Relaxed surfaces of Pr2Co2Si2I (P-4m2)

Miller indices refer to the conventional cell with roughly a = 4.0 Å, c = 10.1 Å. A slab's termination, or an adsorbate's site, needn't be the most stable one. Unless it was free, the lattice is the bulk crystal's, which may come from another functional.

A (001) slab (8 Co, 4 I, 8 Pr and 8 Si atoms), relaxed in r2SCAN:
28
Lattice="5.6124 0 0 0 5.693 0 0 0 35.8116" pbc="T T F"
I 2.806 2.847 7.886
Pr 4.173 1.462 10.5
Pr 1.439 4.231 10.5
Si 1.385 1.402 11.725
Si 4.227 4.291 11.725
Co 2.806 0 12.849
Co 0 2.847 12.841
Co 2.806 2.847 12.816
Co 0 0 12.868
Si 4.204 1.43 13.963
Si 1.408 4.263 13.963
Pr 1.405 1.426 15.192
Pr 4.207 4.267 15.192
I 0 0 17.906
I 2.806 2.847 17.905
Pr 4.211 1.421 20.619
Pr 1.401 4.272 20.619
Si 1.398 1.417 21.848
Si 4.214 4.276 21.848
Co 2.806 2.847 22.943
Co 0 0 22.996
Co 2.806 0 22.971
Co 0 2.847 22.962
Si 4.191 1.445 24.086
Si 1.421 4.248 24.086
Pr 1.367 1.385 25.311
Pr 4.246 4.308 25.311
I 0 0 27.926

A (101) slab (12 Co, 6 I, 12 Pr and 12 Si atoms), relaxed in r2SCAN with the first 14 atoms held:
42
Lattice="7.9943 0 0 3.9401 10.886 0 0 0 25.6758" pbc="T T F"
Si 4.083 6.177 11.498
Si 8.08 6.177 11.498
I 4.111 1.775 11.909
I 8.108 1.775 11.909
Co 6.081 7.218 11.909
Co 10.078 7.218 11.909
Pr 4.083 9.404 12.772
Pr 8.08 9.404 12.772
Pr 2.113 4.297 12.904
Pr 6.11 4.297 12.904
Co 4.111 6.484 13.767
Co 8.108 6.484 13.767
Si 6.11 7.525 14.178
Si 10.107 7.525 14.178
Si 4.021 7.987 7.8
Si 8.018 7.987 7.8
I 4.068 3.303 8.067
I 8.065 3.303 8.067
Co 6.011 8.717 8.38
Co 10.008 8.717 8.38
Pr 4.073 10.803 8.976
Pr 8.07 10.803 8.976
Pr 6.067 5.845 9.084
Pr 10.064 5.845 9.084
Co 4.057 8.017 10.127
Co 8.054 8.017 10.127
Si 6.066 9.051 10.557
Si 10.063 9.051 10.557
Si 4.126 4.675 15.129
Si 8.123 4.675 15.129
Co 2.136 5.714 15.569
Co 6.133 5.714 15.569
I 0.143 0.298 16.325
I 4.14 0.298 16.325
Pr 4.113 7.805 16.499
Pr 8.11 7.805 16.499
Pr 2.127 3.048 16.806
Pr 6.124 3.048 16.806
Co 4.155 5.075 17.313
Co 8.152 5.075 17.313
Si 2.15 5.833 17.925
Si 6.148 5.833 17.925

A (112) slab (12 Co, 6 I, 12 Pr and 12 Si atoms), relaxed in r2SCAN:
42
Lattice="5.693 0 0 0 11.5772 0 0 0 29.2013" pbc="T T F"
Si 1.388 1.805 7.82
I 3.059 6.162 8.071
Pr 4.247 2.774 8.286
Pr 4.221 9.287 8.546
Co 0.092 0.223 8.68
Co 2.692 0.219 8.676
Si 1.384 10.07 9.263
Si 4.24 0.408 10.305
I 5.69 4.519 10.755
Pr 1.375 1.475 10.944
Pr 1.446 7.544 10.927
Co 2.846 10.28 10.993
Co 5.661 10.295 11.011
Si 4.272 8.601 11.605
Si 1.42 10.542 12.749
Pr 4.259 0.024 13.347
I 2.919 3.114 13.374
Pr 4.28 6.155 13.404
Co 2.85 8.874 13.387
Co 5.692 8.873 13.389
Si 1.426 7.209 14.026
Si 4.273 9.141 15.171
I 0.073 1.659 15.824
Co 0.004 7.476 15.811
Co 2.846 7.477 15.809
Pr 1.433 10.195 15.794
Pr 1.412 4.749 15.851
Si 4.266 5.807 16.448
Si 1.425 7.749 17.593
Co 0 6.069 18.205
Co 2.815 6.055 18.186
Pr 4.221 3.298 18.254
Pr 4.292 8.806 18.27
I 2.844 0.254 18.443
Si 1.393 4.364 18.892
Si 4.23 6.28 19.935
Co 2.939 4.549 20.517
Co 5.538 4.553 20.521
Pr 1.374 7.063 20.651
Pr 1.401 1.998 20.911
I 0.213 10.187 21.126
Si 4.234 2.967 21.378

A (001) slab (16 Co, 8 I, 16 Pr and 16 Si atoms), relaxed in r2SCAN with the first 24 atoms held:
56
Lattice="7.9943 0 0 0.114 7.9935 0 0 0 33.0994" pbc="T T F"
Pr 1.999 0 12.481
Pr 5.996 0 12.481
Pr 2.056 3.997 12.481
Pr 6.053 3.997 12.481
I 0 0 15.194
I 3.997 0 15.194
I 0.057 3.997 15.194
I 4.054 3.997 15.194
Pr 0.029 1.998 17.906
Pr 4.026 1.998 17.906
Pr 0.086 5.995 17.906
Pr 4.083 5.995 17.906
Si 1.999 0 19.137
Si 5.996 0 19.137
Si 2.056 3.997 19.137
Si 6.053 3.997 19.137
Co 0 0 20.256
Co 3.997 0 20.256
Co 2.027 1.998 20.256
Co 6.024 1.998 20.256
Co 0.057 3.997 20.256
Co 4.054 3.997 20.256
Co 2.084 5.995 20.256
Co 6.081 5.995 20.256
Pr 0.029 1.998 7.894
Pr 4.026 1.998 7.894
Pr 0.086 5.995 7.894
Pr 4.083 5.995 7.894
Si 1.999 0 8.996
Si 5.996 0 8.996
Si 2.056 3.997 8.996
Si 6.053 3.997 8.996
Co 0 0 10.129
Co 3.997 0 10.129
Co 2.027 1.998 10.138
Co 6.024 1.998 10.138
Co 0.057 3.997 10.129
Co 4.054 3.997 10.129
Co 2.084 5.995 10.138
Co 6.081 5.995 10.138
Si 0.028 1.998 11.266
Si 4.026 1.998 11.266
Si 0.086 5.995 11.266
Si 4.083 5.995 11.266
Si 0.029 1.998 21.266
Si 4.026 1.998 21.266
Si 0.086 5.995 21.266
Si 4.083 5.995 21.266
Pr 1.999 0 22.706
Pr 5.996 0 22.706
Pr 2.056 3.997 22.706
Pr 6.053 3.997 22.706
I 0.029 1.998 24.675
I 4.026 1.998 24.675
I 0.086 5.995 24.675
I 4.083 5.995 24.675

A (102) slab (16 Co, 8 I, 16 Pr and 16 Si atoms), relaxed in r2SCAN with the first 18 atoms held:
56
Lattice="7.9943 0 0 -0.114 12.9007 0 0 0 27.9265" pbc="T T F"
Pr 2.113 1.15 11.723
Pr 6.11 1.15 11.723
Pr 0.086 6.078 13.067
Pr 4.083 6.078 13.067
Co 0.114 2.995 13.179
Co 4.111 2.995 13.179
I 0.057 9.445 13.179
I 4.054 9.445 13.179
Si 2.113 3.873 13.872
Si 6.11 3.873 13.872
Si 0.143 0.878 14.054
Si 4.14 0.878 14.054
Co 2.141 1.757 14.748
Co 6.138 1.757 14.748
Pr 2.056 11.574 14.86
Pr 6.053 11.574 14.86
Pr 0.143 3.602 16.204
Pr 4.14 3.602 16.204
Si 0.036 6.283 7.868
Si 4.033 6.283 7.868
Pr 2.067 4.007 8.626
Pr 6.064 4.007 8.626
Co 2.027 6.802 8.695
Co 6.024 6.802 8.695
I -0.004 11.988 9.829
I 3.993 11.988 9.829
Pr 0.069 8.572 9.871
Pr 4.066 8.572 9.871
Co 0.055 5.569 10.143
Co 4.052 5.569 10.143
Si 0.078 3.39 10.892
Si 4.075 3.39 10.892
Si 2.064 6.424 10.875
Si 6.061 6.424 10.875
Co 2.074 4.257 11.622
Co 6.071 4.257 11.622
Co 0.188 0.514 16.311
Co 4.185 0.514 16.311
I 0.099 6.943 16.709
I 4.096 6.943 16.709
Si 2.182 1.29 16.941
Si 6.18 1.29 16.941
Si 0.081 11.281 17.096
Si 4.078 11.281 17.096
Co 2.091 12.159 17.819
Co 6.088 12.159 17.819
Pr 2.076 9.271 18.23
Pr 6.073 9.271 18.23
I 2.166 3.817 19.177
I 6.163 3.817 19.177
Co 0.104 11.11 19.31
Co 4.101 11.11 19.31
Pr 0.19 1.033 19.355
Pr 4.187 1.033 19.355
Si 2.099 11.64 20.119
Si 6.096 11.64 20.119

A (100) slab (12 Co, 6 I, 12 Pr and 12 Si atoms), relaxed in r2SCAN with the first 14 atoms held:
42
Lattice="7.9943 0 0 0 10.1258 0 0 0 25.5519" pbc="T T F"
Co 2.084 0 11.777
Co 6.081 0 11.777
Pr 0.086 2.351 11.777
Pr 4.083 2.351 11.777
Si 0.086 9.007 11.777
Si 4.083 9.007 11.777
Co 0.114 0 13.775
Co 4.111 0 13.775
Si 2.113 1.119 13.775
Si 6.11 1.119 13.775
I 0.114 5.063 13.775
I 4.111 5.063 13.775
Pr 2.113 7.775 13.775
Pr 6.11 7.775 13.775
Si 0.028 9.21 7.671
Si 4.025 9.21 7.671
Pr 0.064 2.058 7.76
Pr 4.061 2.058 7.76
Co 2.018 0.008 7.948
Co 6.016 0.008 7.948
I 0.068 5.067 9.382
I 4.065 5.067 9.382
Pr 2.068 7.823 9.682
Pr 6.065 7.823 9.682
Co 0.053 0.048 9.806
Co 4.05 0.048 9.806
Si 2.062 1.172 9.848
Si 6.059 1.172 9.848
Si 0.13 8.958 15.693
Si 4.127 8.958 15.693
Co 2.137 10.085 15.735
Co 6.135 10.085 15.735
Pr 0.118 2.326 15.917
Pr 4.115 2.326 15.917
Co 0.164 10.095 17.58
Co 4.161 10.095 17.58
Pr 2.124 7.927 17.8
Pr 6.121 7.927 17.8
Si 2.156 0.851 17.9
Si 6.153 0.851 17.9
I 0.133 5.258 18.015
I 4.13 5.258 18.015

A (103) slab (20 Co, 10 I, 20 Pr and 20 Si atoms), relaxed in r2SCAN with the first 28 atoms held:
70
Lattice="7.9943 0 0 3.8261 15.6939 0 0 0 29.3087" pbc="T T F"
Co 0.114 0.426 12.503
Co 4.111 0.426 12.503
Si 3.969 13.871 12.937
Si 7.966 13.871 12.937
Pr 4.083 3.47 13.01
Pr 8.08 3.47 13.01
Pr 5.996 11.55 13.286
Pr 9.993 11.55 13.286
Si 2.113 1.148 13.358
Si 6.11 1.148 13.358
I 4.054 6.746 13.792
I 8.051 6.746 13.792
Co 5.967 14.593 13.792
Co 9.964 14.593 13.792
Co 3.997 13.066 15.082
Co 7.994 13.066 15.082
Si 4.026 10.818 15.516
Si 8.023 10.818 15.516
Pr 0.143 0.416 15.588
Pr 4.14 0.416 15.588
Pr 6.053 8.496 15.865
Pr 10.05 8.496 15.865
Si 5.996 13.789 15.937
Si 9.993 13.789 15.937
I 4.111 3.693 16.371
I 8.108 3.693 16.371
Co 6.024 11.54 16.371
Co 10.021 11.54 16.371
Si 4.033 4.727 7.958
Si 8.03 4.727 7.958
Pr 2.066 2.341 8.247
Pr 6.063 2.341 8.247
Co 2.028 5.073 8.866
Co 6.025 5.073 8.866
Co 4.056 3.559 10.038
Co 8.053 3.559 10.038
Si 4.082 1.273 10.314
Si 8.079 1.273 10.314
Pr 4.071 6.571 10.389
Pr 8.068 6.571 10.389
Pr 5.938 14.713 10.792
Pr 9.935 14.713 10.792
Si 2.067 4.262 10.92
Si 6.064 4.262 10.92
I 3.994 9.921 10.99
I 7.991 9.921 10.99
Co 2.08 1.987 11.233
Co 6.077 1.987 11.233
Co 4.063 10.039 17.67
Co 8.06 10.039 17.67
Si 4.075 7.791 17.979
Si 8.072 7.791 17.979
Pr 4.028 13.083 18.3
Pr 8.026 13.083 18.3
I 2.181 0.251 18.468
I 6.178 0.251 18.468
Si 6.059 10.709 18.511
Si 10.057 10.709 18.511
Pr 2.075 5.521 18.605
Pr 6.072 5.521 18.605
Co 2.087 8.467 18.877
Co 6.084 8.467 18.877
Co 4.105 7.035 20.05
Co 8.103 7.035 20.05
Pr 4.067 9.859 20.728
Pr 8.064 9.859 20.728
Si 2.102 7.389 20.963
Si 6.099 7.389 20.963
I 4.105 12.915 21.54
I 8.102 12.915 21.54

A (111) slab (16 Co, 8 I, 16 Pr and 16 Si atoms), relaxed in r2SCAN:
56
Lattice="5.693 0 0 0 21.0149 0 0 0 26.377" pbc="T T F"
Co 2.805 20.494 7.808
Co 5.659 20.5 7.824
Pr 1.368 18.014 8.397
Pr 4.176 7.728 8.479
I 0.205 14.876 8.616
I 3.2 4.578 8.708
Si 4.229 19.051 8.844
Si 1.357 8.523 8.944
Si 1.392 0.047 9.501
Pr 4.227 1.242 9.637
Pr 1.409 11.621 9.614
Si 4.249 10.656 9.652
Co 2.827 19.636 10.527
Co 5.663 19.626 10.515
Co 2.814 9.161 10.59
Co 5.668 9.17 10.607
Pr 4.264 16.934 11.018
Pr 1.431 6.466 11.141
Si 1.41 18.118 11.47
Si 4.254 7.668 11.603
I 0.113 3.424 11.706
I 2.858 13.877 11.653
Si 4.25 20.296 12.182
Si 1.4 9.788 12.298
Pr 1.405 0.43 12.531
Pr 4.235 10.958 12.655
Co 2.841 18.763 13.119
Co 5.664 18.76 13.119
Co 2.818 8.273 13.262
Co 5.688 8.271 13.263
Pr 1.388 16.076 13.726
Pr 4.252 5.588 13.85
Si 4.247 17.246 14.083
Si 1.404 6.737 14.199
I 2.959 2.594 14.675
I 0.012 13.156 14.728
Si 1.408 19.365 14.778
Si 4.256 8.915 14.911
Pr 4.278 20.567 15.24
Pr 1.417 10.099 15.363
Co 2.821 17.863 15.774
Co 5.661 17.872 15.791
Co 2.817 7.407 15.866
Co 5.674 7.398 15.854
Pr 1.38 4.777 16.745
Si 1.403 16.377 16.729
Pr 4.256 15.412 16.767
Si 4.238 5.971 16.881
Si 4.203 18.51 17.438
Si 1.383 7.983 17.537
I 0.353 1.44 17.672
I 3.052 12.157 17.765
Pr 1.33 19.305 17.902
Pr 4.214 9.019 17.984
Co 2.812 6.533 18.557
Co 5.651 6.539 18.573

A (110) slab (8 Co, 4 I, 8 Pr and 8 Si atoms), relaxed in r2SCAN:
28
Lattice="5.693 0 0 0 10.1258 0 0 0 26.7847" pbc="T T F"
Pr 1.332 8.14 7.695
Si 4.204 9.105 7.739
I 0.25 5.194 8.666
Co 2.958 10.001 9.327
Co 5.535 9.977 9.314
Pr 1.421 2.134 10.318
Pr 4.298 7.697 10.571
Si 1.425 9.009 10.632
Si 4.258 1.076 10.701
I 2.782 4.992 11.864
Co 0.008 10.107 12.055
Co 2.829 10.11 12.059
Si 1.419 1.166 13.393
Pr 4.274 2.42 13.394
Pr 1.427 7.717 13.414
Si 4.266 8.971 13.415
Co 5.676 0.027 14.75
Co 2.854 0.029 14.753
I 5.629 5.145 14.944
Si 1.412 9.06 16.107
Si 4.272 1.128 16.176
Pr 1.451 2.44 16.237
Pr 4.267 8.002 16.49
Co 0.112 0.136 17.481
Co 2.689 0.16 17.494
I 3.096 4.942 18.142
Si 1.357 1.032 19.069
Pr 4.179 1.997 19.113

A (113) slab (20 Co, 10 I, 20 Pr and 20 Si atoms), relaxed in r2SCAN with the first 24 atoms held:
70
Lattice="5.693 0 0 0 26.3366 0 0 0 26.3491" pbc="T T F"
Si 1.423 6.029 11.38
Pr 4.27 10.491 11.441
Si 4.27 19.197 11.38
Pr 1.423 23.659 11.441
I 0 0.305 12.096
I 2.847 13.473 12.096
Pr 1.423 3.288 12.751
Si 4.27 7.75 12.811
Pr 4.27 16.456 12.751
Si 1.423 20.918 12.811
Co 0 5.992 13.175
Co 2.847 5.992 13.175
Co 0 19.161 13.175
Co 2.847 19.161 13.175
Si 4.27 4.235 13.538
Si 1.423 17.403 13.538
Pr 1.423 8.697 13.598
Pr 4.27 21.865 13.598
I 0 11.679 14.253
I 2.847 24.848 14.253
Pr 4.27 1.494 14.909
Pr 1.423 14.662 14.909
Si 1.423 5.956 14.969
Si 4.27 19.124 14.969
I 4.36 5.434 7.247
Si 4.268 11.401 8.448
Pr 1.425 7.191 8.45
Pr 4.274 20.483 8.483
Si 1.42 24.537 8.467
Co 2.946 9.69 9.007
Co 5.602 9.707 9.01
Co 0.125 22.798 9.02
Co 2.726 22.812 9.024
Pr 1.452 12.301 9.191
Pr 4.288 25.438 9.197
Si 1.429 20.976 9.282
Si 4.279 7.985 9.387
I 0.135 15.436 9.519
I 2.895 2.164 9.751
Pr 4.244 5.087 10.568
Pr 1.398 18.265 10.617
Si 1.428 9.591 10.671
Si 4.273 22.747 10.673
Co 0.035 7.799 11.057
Co 2.825 7.791 11.056
Co 2.865 20.956 11.052
Co 5.682 20.954 11.055
Co 0.018 4.196 15.297
Co 2.836 4.199 15.294
Co 2.881 17.354 15.292
Co 5.671 17.362 15.293
Si 1.426 2.406 15.676
Pr 4.244 6.888 15.732
Si 4.275 15.562 15.678
Pr 1.398 20.066 15.782
I 0.048 22.989 16.598
I 2.982 9.717 16.83
Si 1.433 17.168 16.962
Si 4.276 4.177 17.067
Pr 4.298 12.852 17.158
Pr 1.442 26.051 17.152
Co 5.572 2.341 17.325
Co 2.972 2.355 17.329
Co 2.756 15.446 17.339
Co 0.099 15.463 17.343
Si 4.267 0.616 17.882
Pr 1.427 4.671 17.866
Si 1.422 13.752 17.901
Pr 4.272 17.962 17.899
I 1.513 19.718 19.102
